Relaxed structures: F-43m Li2AgSb(110) on P-3m1 ZrS2(0001)

4 cells of Li2AgSb(110) on 10 of ZrS2(0001), with [001] along [1-100]; the film is strained by −1.2% and −3.2% in the plane and +1.7% along its normal. The learned potential PET-MAD placed the film on the substrate, for up to three pairs of terminations. DFT then relaxed up to 6 Å on each side of the interface, with the rest of the substrate held and the rest of the film rigid, and the same atoms of each slab alone.

The interface (40 Ag, 80 Li, 80 S, 40 Sb and 40 Zr atoms), relaxed in r2SCAN+rVV10:
280
Lattice="0 6.3703 0 -18.3894 0 0 0 0 60.48" pbc="T T F"
S -16.552 1.054 7.806
S -12.874 1.054 7.806
S -9.196 1.054 7.806
S -5.518 1.054 7.806
S -1.84 1.054 7.806
S -14.713 4.239 7.806
S -11.035 4.239 7.806
S -7.357 4.239 7.806
S -3.679 4.239 7.806
S -0.001 4.239 7.806
Zr -16.554 3.173 9.245
Zr -12.876 3.173 9.245
Zr -9.198 3.173 9.245
Zr -5.521 3.173 9.245
Zr -1.843 3.173 9.245
Zr -14.715 6.358 9.245
Zr -11.037 6.358 9.245
Zr -7.359 6.358 9.245
Zr -3.682 6.358 9.245
Zr -0.004 6.358 9.245
S -14.712 2.119 10.678
S -11.034 2.119 10.678
S -7.356 2.119 10.678
S -3.678 2.119 10.678
S 0 2.119 10.678
S -16.55 5.305 10.678
S -12.873 5.305 10.678
S -9.195 5.305 10.678
S -5.517 5.305 10.678
S -1.839 5.305 10.678
S -16.55 1.062 13.6
S -12.873 1.062 13.6
S -9.195 1.062 13.6
S -5.517 1.062 13.6
S -1.839 1.062 13.6
S -14.711 4.247 13.6
S -11.034 4.247 13.6
S -7.356 4.247 13.6
S -3.678 4.247 13.6
S 0 4.247 13.6
Zr -14.711 0 15.041
Zr -11.034 0 15.041
Zr -7.356 0 15.041
Zr -3.678 0 15.041
Zr 0 0 15.041
Zr -16.55 3.185 15.041
Zr -12.873 3.185 15.041
Zr -9.195 3.185 15.041
Zr -5.517 3.185 15.041
Zr -1.839 3.185 15.041
S -14.711 2.123 16.482
S -11.034 2.123 16.482
S -7.356 2.123 16.482
S -3.678 2.123 16.482
S 0 2.123 16.482
S -16.55 5.309 16.482
S -12.873 5.309 16.482
S -9.195 5.309 16.482
S -5.517 5.309 16.482
S -1.839 5.309 16.482
S -16.55 1.062 19.457
S -12.873 1.062 19.457
S -9.195 1.062 19.457
S -5.517 1.062 19.457
S -1.839 1.062 19.457
S -14.711 4.247 19.457
S -11.034 4.247 19.457
S -7.356 4.247 19.457
S -3.678 4.247 19.457
S 0 4.247 19.457
Zr -14.711 0 20.897
Zr -11.034 0 20.897
Zr -7.356 0 20.897
Zr -3.678 0 20.897
Zr 0 0 20.897
Zr -16.55 3.185 20.897
Zr -12.873 3.185 20.897
Zr -9.195 3.185 20.897
Zr -5.517 3.185 20.897
Zr -1.839 3.185 20.897
S -14.711 2.123 22.338
S -11.034 2.123 22.338
S -7.356 2.123 22.338
S -3.678 2.123 22.338
S 0 2.123 22.338
S -16.55 5.309 22.338
S -12.873 5.309 22.338
S -9.195 5.309 22.338
S -5.517 5.309 22.338
S -1.839 5.309 22.338
S -9.218 1.003 25.23
S -5.484 0.994 25.214
S -7.355 4.238 25.209
S -12.883 1.047 25.327
S -1.808 1.034 25.318
S -11.054 4.254 25.296
S -3.639 4.253 25.277
S -16.545 1.061 25.36
S -18.369 4.255 25.363
S -14.714 4.254 25.366
Zr -9.173 3.128 26.62
Zr -5.521 3.128 26.593
Zr -1.848 3.147 26.725
Zr -12.85 3.156 26.744
Zr -11.031 6.358 26.746
Zr -7.346 6.361 26.651
Zr -3.671 6.356 26.734
Zr -16.544 3.167 26.79
Zr -18.375 6.358 26.801
Zr -14.708 6.36 26.796
S -7.335 2.099 28.1
S -10.971 2.111 28.181
S -3.728 2.111 28.157
S -9.149 5.282 28.244
S -5.546 5.274 28.242
S -14.681 2.101 28.266
S -0.025 2.105 28.257
S -16.536 5.31 28.348
S -12.846 5.307 28.329
S -1.862 5.303 28.324
Li -5.187 3.37 29.751
Li -9.773 3.51 29.82
Li -14.429 3.894 29.822
Li -0.559 3.789 29.873
Li -7.381 5.786 30.091
Li -2.848 5.959 30.821
Li -12.106 5.982 30.954
Li -16.673 6.018 31.234
Sb -7.468 3.071 31.44
Sb -2.9 3.046 31.452
Sb -16.677 3.063 31.498
Sb -12.065 3.055 31.457
Ag -14.366 1.542 31.611
Ag -0.599 1.532 31.649
Ag -9.749 1.512 31.719
Ag -5.199 1.499 31.742
Li -7.471 1.303 33.544
Li -12.061 1.397 33.648
Li -2.877 1.369 33.624
Li -14.369 3.215 33.598
Li -0.562 3.196 33.645
Li -16.66 1.424 33.705
Li -9.76 3.206 33.663
Li -5.174 3.199 33.682
Sb -14.368 6.166 33.745
Ag -16.659 4.612 33.838
Ag -12.079 4.596 33.799
Ag -7.47 4.608 33.783
Ag -2.859 4.596 33.789
Sb -9.783 6.142 33.82
Sb -5.162 6.136 33.833
Sb -0.567 6.155 33.764
Ag -14.382 1.388 36.127
Ag -9.784 1.388 36.127
Ag -5.187 1.388 36.127
Ag -0.589 1.388 36.127
Sb -16.68 3.002 36.126
Sb -12.082 3.002 36.126
Sb -7.485 3.002 36.126
Sb -2.888 3.002 36.126
Li -14.381 4.589 36.126
Li -9.784 4.589 36.126
Li -5.186 4.589 36.126
Li -0.589 4.589 36.126
Li -16.68 6.178 36.127
Li -12.083 6.178 36.127
Li -7.485 6.178 36.127
Li -2.888 6.178 36.127
Li -16.68 1.403 38.495
Li -12.082 1.403 38.495
Li -7.485 1.403 38.495
Li -2.888 1.403 38.495
Li -14.381 2.993 38.495
Li -9.784 2.993 38.495
Li -5.187 2.993 38.495
Li -0.589 2.993 38.495
Ag -16.68 4.573 38.495
Ag -12.083 4.573 38.495
Ag -7.486 4.573 38.495
Ag -2.888 4.573 38.495
Sb -14.381 6.188 38.494
Sb -9.784 6.188 38.494
Sb -5.187 6.188 38.494
Sb -0.589 6.188 38.494
Ag -14.382 1.388 40.863
Ag -9.784 1.388 40.863
Ag -5.187 1.388 40.863
Ag -0.589 1.388 40.863
Sb -16.68 3.002 40.862
Sb -12.082 3.002 40.862
Sb -7.485 3.002 40.862
Sb -2.888 3.002 40.862
Li -14.381 4.589 40.863
Li -9.784 4.589 40.863
Li -5.186 4.589 40.863
Li -0.589 4.589 40.863
Li -16.68 6.178 40.863
Li -12.083 6.178 40.863
Li -7.485 6.178 40.863
Li -2.888 6.178 40.863
Li -16.68 1.403 43.231
Li -12.082 1.403 43.231
Li -7.485 1.403 43.231
Li -2.888 1.403 43.231
Li -14.381 2.993 43.231
Li -9.784 2.993 43.231
Li -5.187 2.993 43.231
Li -0.589 2.993 43.231
Ag -16.68 4.573 43.231
Ag -12.083 4.573 43.231
Ag -7.486 4.573 43.231
Ag -2.888 4.573 43.231
Sb -14.381 6.188 43.23
Sb -9.784 6.188 43.23
Sb -5.187 6.188 43.23
Sb -0.589 6.188 43.23
Ag -14.382 1.388 45.599
Ag -9.784 1.388 45.599
Ag -5.187 1.388 45.599
Ag -0.589 1.388 45.599
Sb -16.68 3.002 45.598
Sb -12.082 3.002 45.598
Sb -7.485 3.002 45.598
Sb -2.888 3.002 45.598
Li -14.381 4.589 45.599
Li -9.784 4.589 45.599
Li -5.186 4.589 45.599
Li -0.589 4.589 45.599
Li -16.68 6.178 45.599
Li -12.083 6.178 45.599
Li -7.485 6.178 45.599
Li -2.888 6.178 45.599
Li -16.68 1.403 47.967
Li -12.082 1.403 47.967
Li -7.485 1.403 47.967
Li -2.888 1.403 47.967
Li -14.381 2.993 47.967
Li -9.784 2.993 47.967
Li -5.187 2.993 47.967
Li -0.589 2.993 47.967
Ag -16.68 4.573 47.967
Ag -12.083 4.573 47.967
Ag -7.486 4.573 47.967
Ag -2.888 4.573 47.967
Sb -14.381 6.188 47.966
Sb -9.784 6.188 47.966
Sb -5.187 6.188 47.966
Sb -0.589 6.188 47.966
Li -16.679 6.269 50.214
Li -12.081 6.269 50.214
Li -7.484 6.269 50.214
Li -2.887 6.269 50.214
Sb -16.68 2.964 50.349
Sb -12.083 2.964 50.349
Sb -7.486 2.964 50.349
Sb -2.888 2.964 50.349
Ag -14.381 1.316 50.362
Ag -9.784 1.316 50.362
Ag -5.186 1.316 50.362
Ag -0.589 1.316 50.362
Li -14.377 4.705 50.352
Li -9.78 4.705 50.352
Li -5.183 4.705 50.352
Li -0.585 4.705 50.352
Ag -16.677 4.781 52.415
Ag -12.08 4.781 52.415
Ag -7.483 4.781 52.415
Ag -2.885 4.781 52.415
Li -14.378 3.115 52.515
Li -9.781 3.115 52.515
Li -5.183 3.115 52.515
Li -0.586 3.115 52.515
Li -16.678 1.237 52.72
Li -12.08 1.237 52.72
Li -7.483 1.237 52.72
Li -2.886 1.237 52.72
Sb -14.38 6.218 52.838
Sb -9.783 6.218 52.838
Sb -5.185 6.218 52.838
Sb -0.588 6.218 52.838

The strained slab of F-43m Li2AgSb(110) alone (40 Ag, 80 Li and 40 Sb atoms), relaxed in r2SCAN+rVV10:
160
Lattice="0 6.3703 0 -18.3894 0 0 0 0 35.84" pbc="T T F"
Sb -16.694 3.03 7.122
Sb -12.096 3.029 7.116
Sb -7.499 3.027 7.115
Sb -2.902 3.027 7.117
Li -14.395 4.41 7.216
Li -9.797 4.41 7.244
Li -5.201 4.408 7.219
Li -0.606 4.41 7.227
Li -16.694 6.28 7.438
Li -12.096 6.283 7.433
Li -7.498 6.285 7.434
Li -2.903 6.284 7.437
Ag -14.396 1.613 7.576
Ag -9.799 1.614 7.577
Ag -5.202 1.613 7.58
Ag -0.604 1.612 7.576
Li -16.676 1.502 9.605
Li -12.085 1.504 9.603
Li -7.48 1.504 9.604
Li -2.887 1.505 9.605
Ag -16.677 4.493 9.605
Ag -12.076 4.49 9.601
Ag -7.486 4.489 9.599
Ag -2.882 4.488 9.601
Sb -14.379 6.138 9.606
Sb -9.783 6.141 9.609
Sb -5.185 6.136 9.608
Sb -0.588 6.14 9.608
Li -14.378 3.081 9.76
Li -9.781 3.067 9.774
Li -5.182 3.082 9.763
Li -0.579 3.076 9.765
Ag -14.382 1.38 12.004
Ag -9.784 1.38 12.004
Ag -5.187 1.38 12.004
Ag -0.59 1.38 12.004
Sb -16.68 2.994 12.004
Sb -12.083 2.994 12.004
Sb -7.485 2.994 12.004
Sb -2.888 2.994 12.004
Li -14.381 4.58 12.004
Li -9.784 4.58 12.004
Li -5.187 4.58 12.004
Li -0.589 4.58 12.004
Li -16.68 6.169 12.004
Li -12.083 6.169 12.004
Li -7.486 6.169 12.004
Li -2.888 6.169 12.004
Li -16.68 1.395 14.372
Li -12.083 1.395 14.372
Li -7.485 1.395 14.372
Li -2.888 1.395 14.372
Li -14.382 2.984 14.372
Li -9.784 2.984 14.372
Li -5.187 2.984 14.372
Li -0.59 2.984 14.372
Ag -16.68 4.565 14.372
Ag -12.083 4.565 14.372
Ag -7.486 4.565 14.372
Ag -2.888 4.565 14.372
Sb -14.381 6.179 14.371
Sb -9.784 6.179 14.371
Sb -5.187 6.179 14.371
Sb -0.589 6.179 14.371
Ag -14.382 1.38 16.74
Ag -9.784 1.38 16.74
Ag -5.187 1.38 16.74
Ag -0.59 1.38 16.74
Sb -16.68 2.994 16.739
Sb -12.083 2.994 16.739
Sb -7.485 2.994 16.739
Sb -2.888 2.994 16.739
Li -14.381 4.58 16.74
Li -9.784 4.58 16.74
Li -5.187 4.58 16.74
Li -0.589 4.58 16.74
Li -16.68 6.169 16.74
Li -12.083 6.169 16.74
Li -7.486 6.169 16.74
Li -2.888 6.169 16.74
Li -16.68 1.395 19.108
Li -12.083 1.395 19.108
Li -7.485 1.395 19.108
Li -2.888 1.395 19.108
Li -14.382 2.984 19.108
Li -9.784 2.984 19.108
Li -5.187 2.984 19.108
Li -0.59 2.984 19.108
Ag -16.68 4.565 19.108
Ag -12.083 4.565 19.108
Ag -7.486 4.565 19.108
Ag -2.888 4.565 19.108
Sb -14.381 6.179 19.108
Sb -9.784 6.179 19.108
Sb -5.187 6.179 19.108
Sb -0.589 6.179 19.108
Ag -14.382 1.38 21.476
Ag -9.784 1.38 21.476
Ag -5.187 1.38 21.476
Ag -0.59 1.38 21.476
Sb -16.68 2.994 21.476
Sb -12.083 2.994 21.476
Sb -7.485 2.994 21.476
Sb -2.888 2.994 21.476
Li -14.381 4.58 21.476
Li -9.784 4.58 21.476
Li -5.187 4.58 21.476
Li -0.589 4.58 21.476
Li -16.68 6.169 21.476
Li -12.083 6.169 21.476
Li -7.486 6.169 21.476
Li -2.888 6.169 21.476
Li -16.68 1.395 23.844
Li -12.083 1.395 23.844
Li -7.485 1.395 23.844
Li -2.888 1.395 23.844
Li -14.382 2.984 23.844
Li -9.784 2.984 23.844
Li -5.187 2.984 23.844
Li -0.59 2.984 23.844
Ag -16.68 4.565 23.844
Ag -12.083 4.565 23.844
Ag -7.486 4.565 23.844
Ag -2.888 4.565 23.844
Sb -14.381 6.179 23.844
Sb -9.784 6.179 23.844
Sb -5.187 6.179 23.844
Sb -0.589 6.179 23.844
Li -16.679 6.26 26.092
Li -12.082 6.26 26.092
Li -7.484 6.26 26.092
Li -2.887 6.26 26.092
Ag -14.381 1.307 26.24
Ag -9.784 1.307 26.24
Ag -5.187 1.307 26.24
Ag -0.589 1.307 26.24
Sb -16.68 2.956 26.227
Sb -12.083 2.956 26.227
Sb -7.486 2.956 26.227
Sb -2.888 2.956 26.227
Li -14.378 4.696 26.23
Li -9.78 4.696 26.23
Li -5.183 4.696 26.23
Li -0.586 4.696 26.23
Ag -16.678 4.772 28.293
Ag -12.08 4.772 28.293
Ag -7.483 4.772 28.293
Ag -2.886 4.772 28.293
Li -14.378 3.106 28.392
Li -9.781 3.106 28.392
Li -5.184 3.106 28.392
Li -0.586 3.106 28.392
Li -16.678 1.228 28.597
Li -12.081 1.228 28.597
Li -7.483 1.228 28.597
Li -2.886 1.228 28.597
Sb -14.38 6.209 28.715
Sb -9.783 6.209 28.715
Sb -5.185 6.209 28.715
Sb -0.588 6.209 28.715
